Relaxed structures from a DFT study of an adlayer of Cp on Al/Ir-terminated IrAl(110)

They can include metastable forms and reference structures, such as a clean host or a free molecule. Learned potentials proposed many of the starting structures, and made any amorphous part.

A slab (Al56C20H20Ir56), relaxed in rev-vdW-DF2 with the first 56 atoms held:
152
Lattice="14.7277 0 0 -4.9092 12.1497 0 0 0 25" pbc="T T F"
Al 3.682 0 6
Al 11.046 0 6
Ir 1.227 0.868 6
Ir 8.591 0.868 6
Al 6.137 1.736 6
Al 13.5 1.736 6
Ir 3.682 2.603 6
Ir 11.046 2.603 6
Al 1.227 3.471 6
Al 8.591 3.471 6
Ir -1.227 4.339 6
Ir 6.137 4.339 6
Al 3.682 5.207 6
Al 11.046 5.207 6
Ir 1.227 6.075 6
Ir 8.591 6.075 6
Al -1.227 6.943 6
Al 6.137 6.943 6
Ir 3.682 7.811 6
Ir 11.046 7.811 6
Al 1.227 8.678 6
Al 8.591 8.678 6
Ir -1.227 9.546 6
Ir 6.137 9.546 6
Al -3.682 10.414 6
Al 3.682 10.414 6
Ir 1.227 11.282 6
Ir 8.591 11.282 6
Al 0 0 8.126
Al 7.364 0 8.126
Ir 4.909 0.868 8.126
Ir 12.273 0.868 8.126
Al 2.455 1.736 8.126
Al 9.819 1.736 8.126
Ir 0 2.603 8.126
Ir 7.364 2.603 8.126
Al 4.909 3.471 8.126
Al 12.273 3.471 8.126
Ir 2.455 4.339 8.126
Ir 9.819 4.339 8.126
Al 0 5.207 8.126
Al 7.364 5.207 8.126
Ir -2.455 6.075 8.126
Ir 4.909 6.075 8.126
Al 2.455 6.943 8.126
Al 9.819 6.943 8.126
Ir 0 7.811 8.126
Ir 7.364 7.811 8.126
Al -2.455 8.678 8.126
Al 4.909 8.678 8.126
Ir 2.455 9.546 8.126
Ir 9.819 9.546 8.126
Al 0 10.414 8.126
Al 7.364 10.414 8.126
Ir -2.455 11.282 8.126
Ir 4.909 11.282 8.126
Ir 1.238 0.844 10.203
Ir 8.602 0.844 10.203
Ir 3.682 2.603 10.22
Ir 11.046 2.603 10.22
Ir -1.238 4.362 10.203
Ir 6.126 4.362 10.203
Ir 1.266 6.031 10.238
Ir 8.63 6.031 10.238
Al -1.226 6.933 10.232
Al 6.138 6.933 10.232
Ir 3.705 7.764 10.231
Ir 11.069 7.764 10.231
Al 1.227 8.678 10.231
Al 8.591 8.678 10.231
Ir -1.251 9.592 10.231
Ir 6.113 9.592 10.231
Al -3.684 10.424 10.232
Al 3.68 10.424 10.232
Ir 1.189 11.326 10.238
Ir 8.552 11.326 10.238
Al 3.677 0.003 10.306
Al 11.041 0.003 10.306
Al 6.141 1.744 10.267
Al 13.504 1.744 10.267
Al 1.223 3.462 10.267
Al 8.587 3.462 10.267
Al 3.686 5.204 10.306
Al 11.05 5.204 10.306
Ir -0.043 7.777 12.202
Ir 7.32 7.777 12.202
Ir 2.497 9.579 12.202
Ir 9.861 9.579 12.202
Ir -0.001 2.603 12.283
Ir 7.363 2.603 12.283
Al -0.007 0.021 12.405
Al 7.357 0.021 12.405
Ir 4.857 0.873 12.419
Ir 12.22 0.873 12.419
Al 2.402 1.777 12.366
Al 9.766 1.776 12.366
Al 4.961 3.43 12.366
Al 12.324 3.43 12.366
Ir 2.506 4.334 12.419
Ir 9.87 4.334 12.419
Al 0.006 5.185 12.405
Al 7.37 5.185 12.405
Ir 4.911 6.022 12.428
Ir 12.275 6.022 12.428
Al -2.455 8.678 12.372
Al 4.909 8.678 12.372
Ir -2.457 11.334 12.427
Ir 4.907 11.334 12.427
Al 2.39 7.05 12.527
Al 9.753 7.05 12.527
Al 0.064 10.307 12.526
Al 7.428 10.307 12.526
C 4.026 0.826 14.464
C 11.389 0.826 14.464
C 3.336 4.379 14.464
C 10.7 4.379 14.464
C 4.578 5.218 14.47
C 11.942 5.219 14.47
C 2.207 5.278 14.478
C 9.571 5.277 14.478
C 4.164 6.602 14.485
C 11.528 6.602 14.485
C 2.674 6.691 14.533
C 10.037 6.691 14.533
C -0.22 10.665 14.532
C 7.144 10.665 14.532
C -1.71 10.752 14.484
C 5.654 10.752 14.484
C -2.125 12.135 14.47
C 0.246 12.078 14.478
C 5.238 12.135 14.47
C 7.61 12.078 14.478
H 6.11 0.224 14.916
H 13.474 0.225 14.917
H 1.252 4.983 14.916
H 8.616 4.982 14.916
H -2.577 7.378 14.933
H 4.788 7.378 14.933
H -2.332 9.975 14.931
H 5.032 9.974 14.931
H 1.878 0.338 14.969
H 9.242 0.337 14.969
H 4.054 1.773 15.004
H 11.417 1.772 15.004
H 3.307 3.432 15.003
H 10.671 3.432 15.003
H -1.88 4.866 14.969
H 5.484 4.865 14.969
H 2.212 7.366 15.258
H 9.575 7.366 15.258
H 0.243 9.989 15.257
H 7.607 9.989 15.257

A slab (Al56C20H20Ir56), relaxed in rev-vdW-DF2 with the first 56 atoms held:
152
Lattice="14.7277 0 0 -4.9092 12.1497 0 0 0 25" pbc="T T F"
Al 3.682 0 6
Al 11.046 0 6
Ir 1.227 0.868 6
Ir 8.591 0.868 6
Al 6.137 1.736 6
Al 13.5 1.736 6
Ir 3.682 2.603 6
Ir 11.046 2.603 6
Al 1.227 3.471 6
Al 8.591 3.471 6
Ir -1.227 4.339 6
Ir 6.137 4.339 6
Al 3.682 5.207 6
Al 11.046 5.207 6
Ir 1.227 6.075 6
Ir 8.591 6.075 6
Al -1.227 6.943 6
Al 6.137 6.943 6
Ir 3.682 7.811 6
Ir 11.046 7.811 6
Al 1.227 8.678 6
Al 8.591 8.678 6
Ir -1.227 9.546 6
Ir 6.137 9.546 6
Al -3.682 10.414 6
Al 3.682 10.414 6
Ir 1.227 11.282 6
Ir 8.591 11.282 6
Al 0 0 8.126
Al 7.364 0 8.126
Ir 4.909 0.868 8.126
Ir 12.273 0.868 8.126
Al 2.455 1.736 8.126
Al 9.819 1.736 8.126
Ir 0 2.603 8.126
Ir 7.364 2.603 8.126
Al 4.909 3.471 8.126
Al 12.273 3.471 8.126
Ir 2.455 4.339 8.126
Ir 9.819 4.339 8.126
Al 0 5.207 8.126
Al 7.364 5.207 8.126
Ir -2.455 6.075 8.126
Ir 4.909 6.075 8.126
Al 2.455 6.943 8.126
Al 9.819 6.943 8.126
Ir 0 7.811 8.126
Ir 7.364 7.811 8.126
Al -2.455 8.678 8.126
Al 4.909 8.678 8.126
Ir 2.455 9.546 8.126
Ir 9.819 9.546 8.126
Al 0 10.414 8.126
Al 7.364 10.414 8.126
Ir -2.455 11.282 8.126
Ir 4.909 11.282 8.126
Ir 8.617 0.827 10.241
Ir 1.196 0.896 10.202
Ir 3.647 2.649 10.221
Ir 11.067 2.574 10.211
Al 8.591 3.474 10.219
Ir -1.232 4.345 10.211
Ir 6.106 4.373 10.201
Ir 1.231 6.071 10.21
Ir 8.592 6.074 10.189
Ir 3.684 7.815 10.206
Ir 11.075 7.771 10.224
Al 8.595 8.678 10.234
Ir -1.205 9.512 10.202
Ir 6.122 9.57 10.204
Ir 1.268 11.251 10.245
Ir 8.563 11.316 10.222
Al -1.229 12.147 10.215
Al 6.139 1.739 10.26
Al 13.496 1.728 10.287
Al 1.229 3.475 10.292
Al 3.679 5.207 10.288
Al 11.038 5.204 10.282
Al -1.235 6.94 10.289
Al 6.156 6.948 10.272
Al 1.234 8.684 10.29
Al -3.683 10.412 10.256
Al 3.683 10.415 10.305
Al 6.138 12.148 10.31
Ir 4.839 0.869 12.223
Ir 7.402 2.677 12.224
Ir 9.796 9.517 12.242
Ir -2.428 11.304 12.233
Ir 9.776 4.321 12.265
Al 2.412 6.989 12.343
Ir 7.399 7.834 12.271
Ir 12.313 0.897 12.443
Al 2.429 1.735 12.412
Al 9.809 1.743 12.425
Ir -0.05 2.579 12.373
Al 12.203 3.512 12.366
Ir 2.478 4.391 12.445
Al 0.018 5.15 12.351
Ir -2.413 6.082 12.441
Ir 4.875 6.056 12.369
Al 9.808 6.922 12.446
Ir -0.047 7.783 12.375
Al 4.971 8.616 12.373
Ir 2.512 9.535 12.421
Al -0.008 10.413 12.399
Al 7.379 10.402 12.426
Ir 4.898 11.239 12.417
Al 4.976 3.418 12.495
Al 7.361 5.249 12.464
Al -2.499 8.762 12.507
Al -4.841 12.075 12.509
Al 7.259 0.151 12.6
C -1.37 6.197 14.441
C 12.746 1.824 14.456
C -0.545 2.26 14.512
C 2.95 5.315 14.451
C 4.393 5.726 14.504
C -0.513 7.427 14.508
C 3.417 9.496 14.456
C 2.261 10.366 14.491
C 4.638 10.369 14.456
C 4.184 11.743 14.489
C 12.708 0.394 14.645
C 2.885 3.884 14.632
C 2.692 11.794 14.562
C 11.983 6.588 14.651
H 11.953 2.482 14.825
H -0.981 5.239 14.804
H 2.172 5.982 14.837
H 9.687 0.387 14.947
C 0.183 1.052 14.938
C 5.104 4.502 14.908
C -1.444 8.487 14.939
H 1.323 10.045 14.946
H 5.556 10.027 14.94
H 2 3.374 15.013
C 4.243 3.428 14.958
H 11.215 5.905 15.014
H 4.643 6.644 15.047
C -2.734 8.013 14.999
H 3.435 8.523 14.951
H 6.924 12.015 15.023
C 9.16 12.115 14.989
H 1.256 1.021 15.135
H -0.332 3.186 15.061
H 6.175 4.462 15.105
H 0.431 7.347 15.062
H -1.146 9.517 15.138
H 4.511 2.399 15.199
H 11.106 8.593 15.248
H 9.442 11.092 15.234
H 7.152 0.277 15.334

A slab (Al56C25H25Ir56), relaxed in rev-vdW-DF2 with the first 56 atoms held:
162
Lattice="14.7277 0 0 -4.9092 12.1497 0 0 0 25" pbc="T T F"
Al 3.682 0 6
Al 11.046 0 6
Ir 1.227 0.868 6
Ir 8.591 0.868 6
Al 6.137 1.736 6
Al 13.5 1.736 6
Ir 3.682 2.603 6
Ir 11.046 2.603 6
Al 1.227 3.471 6
Al 8.591 3.471 6
Ir -1.227 4.339 6
Ir 6.137 4.339 6
Al 3.682 5.207 6
Al 11.046 5.207 6
Ir 1.227 6.075 6
Ir 8.591 6.075 6
Al -1.227 6.943 6
Al 6.137 6.943 6
Ir 3.682 7.811 6
Ir 11.046 7.811 6
Al 1.227 8.678 6
Al 8.591 8.678 6
Ir -1.227 9.546 6
Ir 6.137 9.546 6
Al -3.682 10.414 6
Al 3.682 10.414 6
Ir 1.227 11.282 6
Ir 8.591 11.282 6
Al 0 0 8.126
Al 7.364 0 8.126
Ir 4.909 0.868 8.126
Ir 12.273 0.868 8.126
Al 2.455 1.736 8.126
Al 9.819 1.736 8.126
Ir 0 2.603 8.126
Ir 7.364 2.603 8.126
Al 4.909 3.471 8.126
Al 12.273 3.471 8.126
Ir 2.455 4.339 8.126
Ir 9.819 4.339 8.126
Al 0 5.207 8.126
Al 7.364 5.207 8.126
Ir -2.455 6.075 8.126
Ir 4.909 6.075 8.126
Al 2.455 6.943 8.126
Al 9.819 6.943 8.126
Ir 0 7.811 8.126
Ir 7.364 7.811 8.126
Al -2.455 8.678 8.126
Al 4.909 8.678 8.126
Ir 2.455 9.546 8.126
Ir 9.819 9.546 8.126
Al 0 10.414 8.126
Al 7.364 10.414 8.126
Ir -2.455 11.282 8.126
Ir 4.909 11.282 8.126
Al 3.682 0.011 10.246
Ir 1.24 0.834 10.232
Ir 3.711 2.582 10.187
Ir 11.034 2.591 10.244
Al 1.224 3.47 10.2
Ir 6.169 4.301 10.21
Ir -1.255 4.371 10.192
Al 3.683 5.209 10.245
Ir 1.202 6.123 10.239
Ir 8.629 6.051 10.237
Al 6.147 6.941 10.206
Ir 3.642 7.843 10.237
Ir 11.047 7.805 10.25
Ir -1.223 9.544 10.208
Ir 6.115 9.574 10.191
Ir 1.226 11.28 10.192
Ir 8.598 11.284 10.247
Al 11.033 0.001 10.275
Ir 8.592 0.869 10.254
Al 6.145 1.744 10.264
Al 13.505 1.73 10.278
Al 8.597 3.459 10.313
Al 11.043 5.21 10.284
Al -1.228 6.942 10.281
Al 1.224 8.675 10.291
Al 8.6 8.667 10.289
Al -3.682 10.421 10.274
Al 3.671 10.405 10.266
Ir 0.039 2.675 12.236
Ir 2.415 4.29 12.205
Ir 4.977 6.079 12.21
Ir 7.296 7.792 12.246
Ir 4.935 0.888 12.331
Al 12.329 3.42 12.336
Al -2.422 8.639 12.328
Al 7.392 10.338 12.335
Al -0.015 10.476 12.322
Ir -2.42 11.3 12.35
Al 2.458 12.111 12.321
Ir 12.184 0.83 12.376
Al 2.462 1.755 12.387
Ir 7.273 2.588 12.426
Ir 9.855 4.377 12.39
Al 0.01 5.214 12.409
Al 7.368 5.216 12.417
Ir 12.271 6.03 12.402
Ir 0.013 7.856 12.417
Al 4.902 8.653 12.391
Ir 2.386 9.547 12.415
Ir 9.909 9.624 12.399
Ir 4.9 11.244 12.367
Al 4.826 3.543 12.488
Al -0.061 0.16 12.588
Al 2.565 6.8 12.561
Al 9.699 7.064 12.645
Al 9.725 1.82 12.663
C 6.731 1.575 14.422
C 10.764 4.279 14.409
C 12.03 5.075 14.41
C -3.705 9.63 14.393
C -2.543 10.568 14.39
C 5.841 11.044 14.357
C -3.079 11.906 14.432
C 7.046 11.927 14.351
C 11.504 1.141 14.484
C 5.279 1.23 14.48
C 9.67 5.218 14.48
C 11.664 6.471 14.489
C 0.8 7.268 14.485
C 2.283 7.259 14.544
C 0.309 8.624 14.463
C 2.681 8.694 14.482
C 1.503 9.534 14.461
C 9.82 10.419 14.486
C 4.683 11.904 14.461
C 10.011 1.187 14.603
C 6.874 2.99 14.639
C 10.175 6.608 14.589
C -4.558 11.874 14.554
H 2.404 0.585 14.849
H 7.479 0.869 14.78
H 5.892 10.046 14.803
H 7.956 11.611 14.842
C 4.631 2.48 14.917
H 10.715 3.32 14.913
H -1.788 4.673 14.866
H 8.716 4.97 14.942
H 0.219 6.453 14.923
H 11.083 8.672 14.898
H 3.619 9.027 14.931
H -1.615 10.315 14.899
H 3.777 11.528 14.941
H 5 0.31 15.01
H 12.143 1.87 14.986
H 7.789 3.413 15.047
C 5.546 3.506 14.987
H -2.385 7.18 14.966
H -0.592 8.895 15.012
H 8.952 10 14.997
H 1.46 10.503 14.969
H 3.562 2.59 15.104
H 5.328 4.545 15.232
H -0.09 0.341 15.346
H 2.776 6.602 15.266
H 9.756 7.209 15.407
H 9.605 1.718 15.477

A slab (Al56C25H25Ir56), relaxed in rev-vdW-DF2 with the first 56 atoms held:
162
Lattice="14.7277 0 0 -4.9092 12.1497 0 0 0 25" pbc="T T F"
Al 3.682 0 6
Al 11.046 0 6
Ir 1.227 0.868 6
Ir 8.591 0.868 6
Al 6.137 1.736 6
Al 13.5 1.736 6
Ir 3.682 2.603 6
Ir 11.046 2.603 6
Al 1.227 3.471 6
Al 8.591 3.471 6
Ir -1.227 4.339 6
Ir 6.137 4.339 6
Al 3.682 5.207 6
Al 11.046 5.207 6
Ir 1.227 6.075 6
Ir 8.591 6.075 6
Al -1.227 6.943 6
Al 6.137 6.943 6
Ir 3.682 7.811 6
Ir 11.046 7.811 6
Al 1.227 8.678 6
Al 8.591 8.678 6
Ir -1.227 9.546 6
Ir 6.137 9.546 6
Al -3.682 10.414 6
Al 3.682 10.414 6
Ir 1.227 11.282 6
Ir 8.591 11.282 6
Al 0 0 8.126
Al 7.364 0 8.126
Ir 4.909 0.868 8.126
Ir 12.273 0.868 8.126
Al 2.455 1.736 8.126
Al 9.819 1.736 8.126
Ir 0 2.603 8.126
Ir 7.364 2.603 8.126
Al 4.909 3.471 8.126
Al 12.273 3.471 8.126
Ir 2.455 4.339 8.126
Ir 9.819 4.339 8.126
Al 0 5.207 8.126
Al 7.364 5.207 8.126
Ir -2.455 6.075 8.126
Ir 4.909 6.075 8.126
Al 2.455 6.943 8.126
Al 9.819 6.943 8.126
Ir 0 7.811 8.126
Ir 7.364 7.811 8.126
Al -2.455 8.678 8.126
Al 4.909 8.678 8.126
Ir 2.455 9.546 8.126
Ir 9.819 9.546 8.126
Al 0 10.414 8.126
Al 7.364 10.414 8.126
Ir -2.455 11.282 8.126
Ir 4.909 11.282 8.126
Al 11.046 0.011 10.248
Ir 8.605 0.836 10.234
Ir 3.67 2.591 10.245
Ir 11.07 2.587 10.192
Al 8.591 3.474 10.209
Ir -1.201 4.308 10.214
Ir 6.11 4.37 10.193
Al 11.043 5.212 10.248
Ir 1.26 6.053 10.238
Ir 8.567 6.112 10.204
Al -1.226 6.939 10.217
Ir 11.012 7.846 10.219
Ir 6.138 9.546 10.195
Ir -1.249 9.575 10.193
Ir 1.236 11.284 10.246
Ir 8.594 11.275 10.199
Al 3.673 0.003 10.275
Ir 1.227 0.869 10.255
Al 6.146 1.73 10.279
Al 13.508 1.747 10.268
Al 1.23 3.46 10.313
Al 3.677 5.211 10.286
Al 6.132 6.936 10.278
Ir 3.681 7.806 10.251
Al 1.233 8.667 10.29
Al 8.593 8.676 10.278
Al -3.69 10.404 10.272
Al 3.683 10.422 10.274
Ir 7.404 2.682 12.239
Ir 9.778 4.325 12.224
Ir -2.44 6.096 12.232
Ir -0.079 7.795 12.249
Ir 12.296 0.892 12.332
Al 4.963 3.425 12.335
Al 4.957 8.64 12.333
Al 0.031 10.342 12.335
Al 7.35 10.467 12.317
Al 9.824 12.109 12.326
Ir 4.834 0.833 12.375
Al 9.827 1.768 12.388
Ir -0.095 2.597 12.428
Ir 2.484 4.38 12.386
Al -0.022 5.223 12.415
Al 7.376 5.233 12.429
Ir 4.905 6.03 12.402
Ir 7.393 7.849 12.369
Al -2.473 8.652 12.407
Ir 9.757 9.515 12.435
Ir 2.543 9.626 12.395
Ir -2.459 11.251 12.368
Ir 4.949 11.297 12.35
Al 12.185 3.552 12.498
Al 9.854 6.849 12.523
Al 7.318 0.165 12.618
Al 2.334 7.063 12.637
Al 2.363 1.824 12.658
C -0.621 1.56 14.416
C 3.388 4.276 14.406
C 4.655 5.07 14.409
C 3.668 9.588 14.376
C 4.854 10.496 14.379
C -1.502 11.059 14.358
C 4.347 11.849 14.439
C -0.296 11.943 14.354
C 4.161 1.157 14.481
C 12.655 1.216 14.481
C 2.295 5.217 14.473
C 4.291 6.465 14.486
C 7.837 8.238 14.504
C 8.773 9.417 14.451
C 2.483 10.402 14.484
C -2.659 11.922 14.458
C 2.668 1.204 14.598
C 2.801 6.606 14.583
C 10.116 8.916 14.635
C 2.863 11.85 14.571
C -0.473 2.971 14.65
H 0.126 0.848 14.765
H -1.452 10.062 14.806
H 0.617 11.627 14.843
H 9.85 0.51 14.867
C 12.012 2.463 14.938
H 3.337 3.318 14.909
H 5.564 4.67 14.867
H 1.339 4.969 14.932
C 8.688 7.116 14.925
H 3.708 8.63 14.878
H 5.785 10.189 14.861
H 8.458 10.387 14.85
H -3.565 11.559 14.946
H 12.382 0.294 15.01
H 4.8 1.889 14.98
C 12.93 3.483 15.016
H 4.972 7.171 14.966
C 10.013 7.493 14.974
H 6.895 8.372 15.049
H -3.791 9.526 15.012
H 1.612 9.997 15.002
H 10.944 2.572 15.131
H 0.446 3.388 15.054
H 8.312 6.113 15.129
H 10.858 6.855 15.226
H 12.718 4.521 15.271
H 7.356 0.3 15.39
H 2.383 7.205 15.402
H 2.261 1.73 15.475

A slab (Al56C25H25Ir56), relaxed in rev-vdW-DF2 with the first 56 atoms held:
162
Lattice="14.7277 0 0 -4.9092 12.1497 0 0 0 25" pbc="T T F"
Al 3.682 0 6
Al 11.046 0 6
Ir 1.227 0.868 6
Ir 8.591 0.868 6
Al 6.137 1.736 6
Al 13.5 1.736 6
Ir 3.682 2.603 6
Ir 11.046 2.603 6
Al 1.227 3.471 6
Al 8.591 3.471 6
Ir -1.227 4.339 6
Ir 6.137 4.339 6
Al 3.682 5.207 6
Al 11.046 5.207 6
Ir 1.227 6.075 6
Ir 8.591 6.075 6
Al -1.227 6.943 6
Al 6.137 6.943 6
Ir 3.682 7.811 6
Ir 11.046 7.811 6
Al 1.227 8.678 6
Al 8.591 8.678 6
Ir -1.227 9.546 6
Ir 6.137 9.546 6
Al -3.682 10.414 6
Al 3.682 10.414 6
Ir 1.227 11.282 6
Ir 8.591 11.282 6
Al 0 0 8.126
Al 7.364 0 8.126
Ir 4.909 0.868 8.126
Ir 12.273 0.868 8.126
Al 2.455 1.736 8.126
Al 9.819 1.736 8.126
Ir 0 2.603 8.126
Ir 7.364 2.603 8.126
Al 4.909 3.471 8.126
Al 12.273 3.471 8.126
Ir 2.455 4.339 8.126
Ir 9.819 4.339 8.126
Al 0 5.207 8.126
Al 7.364 5.207 8.126
Ir -2.455 6.075 8.126
Ir 4.909 6.075 8.126
Al 2.455 6.943 8.126
Al 9.819 6.943 8.126
Ir 0 7.811 8.126
Ir 7.364 7.811 8.126
Al -2.455 8.678 8.126
Al 4.909 8.678 8.126
Ir 2.455 9.546 8.126
Ir 9.819 9.546 8.126
Al 0 10.414 8.126
Al 7.364 10.414 8.126
Ir -2.455 11.282 8.126
Ir 4.909 11.282 8.126
Ir 8.622 0.822 10.228
Ir 1.197 0.897 10.191
Al 6.136 1.74 10.242
Ir 11.086 2.579 10.241
Ir 3.651 2.659 10.23
Al 8.608 3.473 10.197
Ir -1.224 4.332 10.24
Ir 6.094 4.381 10.227
Ir 1.231 6.081 10.213
Ir 8.575 6.095 10.181
Ir 3.683 7.817 10.213
Ir -1.215 9.508 10.234
Ir 6.131 9.545 10.211
Ir 1.269 11.246 10.23
Ir 8.589 11.274 10.222
Al -1.239 12.141 10.194
Al 11.056 -0.001 10.288
Al 13.499 1.743 10.29
Al 1.224 3.473 10.277
Al 3.678 5.21 10.293
Al 11.058 5.189 10.284
Al -1.224 6.948 10.278
Al 6.124 6.937 10.276
Ir 11.058 7.809 10.256
Al 1.238 8.692 10.272
Al 8.589 8.674 10.267
Al -3.684 10.399 10.292
Al 3.687 10.417 10.291
Ir 4.832 0.829 12.184
Ir 7.428 2.663 12.182
Ir 9.757 4.335 12.248
Ir -2.434 11.345 12.24
Al 0.025 5.165 12.33
Al 9.837 6.868 12.313
Al 2.429 7.002 12.333
Ir 7.338 7.828 12.343
Ir 12.33 0.877 12.4
Al 2.451 1.745 12.396
Al 9.826 1.756 12.4
Ir -0.004 2.572 12.395
Ir 2.46 4.39 12.415
Al 7.356 5.219 12.396
Ir -2.375 6.114 12.389
Ir 4.837 6.07 12.421
Ir 0.01 7.833 12.372
Al 4.944 8.641 12.368
Ir 9.665 9.521 12.406
Ir 2.527 9.566 12.422
Al -0.01 10.434 12.388
Al 7.294 10.438 12.403
Ir 4.886 11.268 12.406
Al -4.856 12.092 12.355
Al 7.261 0.148 12.52
Al 5.007 3.345 12.53
Al -2.54 8.835 12.594
Al 12.142 3.563 12.699
C 9.401 8.338 14.324
C 13.339 0.743 14.387
C -0.162 1.593 14.39
C -1.277 6.099 14.387
C -0.144 7.072 14.406
C 8.059 7.675 14.439
C -0.732 8.388 14.45
C 12.197 1.621 14.499
C -0.592 2.967 14.494
C 4.73 3.725 14.53
C 3.248 3.759 14.479
C 2.779 5.123 14.472
C 5.151 5.149 14.482
C 3.99 6.008 14.471
C -2.508 6.845 14.475
C 3.383 9.652 14.473
C 2.213 10.499 14.473
C 4.579 10.553 14.473
C 2.612 11.927 14.522
C 4.089 11.907 14.476
C 12.64 3.04 14.623
H 10.278 7.755 14.588
C -2.21 8.311 14.555
H 0.767 1.222 14.833
H 8.063 6.629 14.77
H 8.453 11.902 14.822
H 9.569 0.587 14.892
H 2.654 2.946 14.904
H -1.194 5.137 14.879
H 6.098 5.467 14.921
H 0.784 6.844 14.928
H -0.215 9.238 14.89
C 9.268 9.665 14.865
H 1.28 10.183 14.932
H 11.287 1.292 14.998
H 0.065 3.696 14.973
H 1.882 5.412 15.018
H 11.375 6.386 14.992
H 3.978 6.961 15.003
H 3.402 8.706 15.017
H 5.501 10.269 14.973
H 10.119 10.286 15.142
H 7.013 0.457 15.209
H 5.225 3.041 15.225
C 7.248 8.611 15.196
H -2.672 8.896 15.359
C 7.948 9.775 15.438
H 12.23 3.596 15.477
H 6.235 8.387 15.532
H 7.561 10.638 15.981

A slab (Al56C25H25Ir56), relaxed in rev-vdW-DF2 with the first 56 atoms held:
162
Lattice="14.7277 0 0 -4.9092 12.1497 0 0 0 25" pbc="T T F"
Al 3.682 0 6
Al 11.046 0 6
Ir 1.227 0.868 6
Ir 8.591 0.868 6
Al 6.137 1.736 6
Al 13.5 1.736 6
Ir 3.682 2.603 6
Ir 11.046 2.603 6
Al 1.227 3.471 6
Al 8.591 3.471 6
Ir -1.227 4.339 6
Ir 6.137 4.339 6
Al 3.682 5.207 6
Al 11.046 5.207 6
Ir 1.227 6.075 6
Ir 8.591 6.075 6
Al -1.227 6.943 6
Al 6.137 6.943 6
Ir 3.682 7.811 6
Ir 11.046 7.811 6
Al 1.227 8.678 6
Al 8.591 8.678 6
Ir -1.227 9.546 6
Ir 6.137 9.546 6
Al -3.682 10.414 6
Al 3.682 10.414 6
Ir 1.227 11.282 6
Ir 8.591 11.282 6
Al 0 0 8.126
Al 7.364 0 8.126
Ir 4.909 0.868 8.126
Ir 12.273 0.868 8.126
Al 2.455 1.736 8.126
Al 9.819 1.736 8.126
Ir 0 2.603 8.126
Ir 7.364 2.603 8.126
Al 4.909 3.471 8.126
Al 12.273 3.471 8.126
Ir 2.455 4.339 8.126
Ir 9.819 4.339 8.126
Al 0 5.207 8.126
Al 7.364 5.207 8.126
Ir -2.455 6.075 8.126
Ir 4.909 6.075 8.126
Al 2.455 6.943 8.126
Al 9.819 6.943 8.126
Ir 0 7.811 8.126
Ir 7.364 7.811 8.126
Al -2.455 8.678 8.126
Al 4.909 8.678 8.126
Ir 2.455 9.546 8.126
Ir 9.819 9.546 8.126
Al 0 10.414 8.126
Al 7.364 10.414 8.126
Ir -2.455 11.282 8.126
Ir 4.909 11.282 8.126
Ir 8.606 0.831 10.235
Ir 1.233 0.868 10.233
Ir 3.676 2.589 10.239
Ir 11.08 2.565 10.213
Al 8.59 3.469 10.204
Ir -1.208 4.312 10.183
Ir 6.111 4.369 10.193
Al 11.047 5.207 10.246
Ir 1.265 6.054 10.234
Ir 8.567 6.12 10.24
Al -1.217 6.942 10.204
Ir 3.685 7.804 10.242
Ir 11.006 7.843 10.236
Ir 6.141 9.548 10.212
Ir -1.251 9.575 10.193
Ir 1.232 11.281 10.248
Ir 8.587 11.288 10.21
Al 3.664 0 10.272
Al 11.058 0.013 10.27
Al 6.142 1.726 10.28
Al 13.499 1.738 10.265
Al 1.244 3.471 10.287
Al 3.682 5.21 10.285
Al 6.133 6.939 10.28
Al 1.236 8.665 10.285
Al 8.586 8.673 10.292
Al -3.698 10.404 10.264
Al 3.682 10.42 10.273
Ir 7.402 2.669 12.237
Ir 9.793 4.282 12.212
Ir -2.389 6.09 12.208
Ir -0.066 7.795 12.246
Ir -0.064 2.628 12.331
Al 4.963 3.412 12.335
Al 4.937 8.629 12.328
Al 0.027 10.336 12.336
Al 7.34 10.461 12.333
Al -4.892 12.12 12.319
Ir 4.808 0.814 12.376
Ir 12.342 0.886 12.438
Al 9.823 1.753 12.401
Ir 2.495 4.366 12.379
Al 0.005 5.215 12.407
Al 7.374 5.205 12.407
Ir 4.897 6.03 12.402
Ir 7.369 7.843 12.411
Al -2.464 8.659 12.39
Ir 9.742 9.535 12.416
Ir 2.545 9.597 12.391
Ir -2.49 11.253 12.361
Ir 4.933 11.3 12.361
Al 12.224 3.562 12.491
Al 7.291 0.149 12.573
Al 9.924 6.797 12.563
Al 2.344 1.818 12.676
Al 2.33 7.041 12.664
C -0.368 11.854 14.342
C 13.514 1.102 14.416
C 3.429 4.236 14.39
C 4.673 5.064 14.402
C 3.633 9.612 14.399
C 4.771 10.582 14.409
C -1.609 11.023 14.357
C 4.186 11.9 14.442
C 4.154 1.088 14.481
C -0.49 2.403 14.477
C 2.303 5.136 14.483
C 4.267 6.445 14.497
C 8.14 7.25 14.483
C 9.623 7.243 14.545
C 7.645 8.604 14.457
C 10.019 8.679 14.479
C 8.837 9.517 14.453
C 2.406 10.364 14.476
C 2.715 11.826 14.546
C -2.727 11.935 14.463
C 2.666 1.193 14.611
C 12.114 1.339 14.65
C 2.773 6.544 14.607
H 14.009 0.189 14.756
H -1.592 10.024 14.804
H 0.529 11.495 14.827
H 9.608 0.619 14.851
H 3.412 3.267 14.872
C 13.212 3.364 14.922
H 5.59 4.68 14.859
H 1.362 4.822 14.942
H 7.558 6.433 14.917
H 3.715 8.652 14.896
H 10.95 9.016 14.939
H 5.7 10.353 14.931
H -3.66 11.615 14.931
H 4.824 1.782 14.994
H 0.477 2.419 14.989
C 11.981 2.757 15.009
H 4.929 7.167 14.98
H 6.74 8.88 14.998
H 1.546 9.916 14.976
H 8.787 10.471 14.984
H 11.468 0.572 15.071
H -1.324 4.422 15.107
H 7.158 0.293 15.323
H 11.04 3.246 15.261
H 10.117 6.59 15.271
H 2.353 7.128 15.435
H 2.297 1.72 15.503
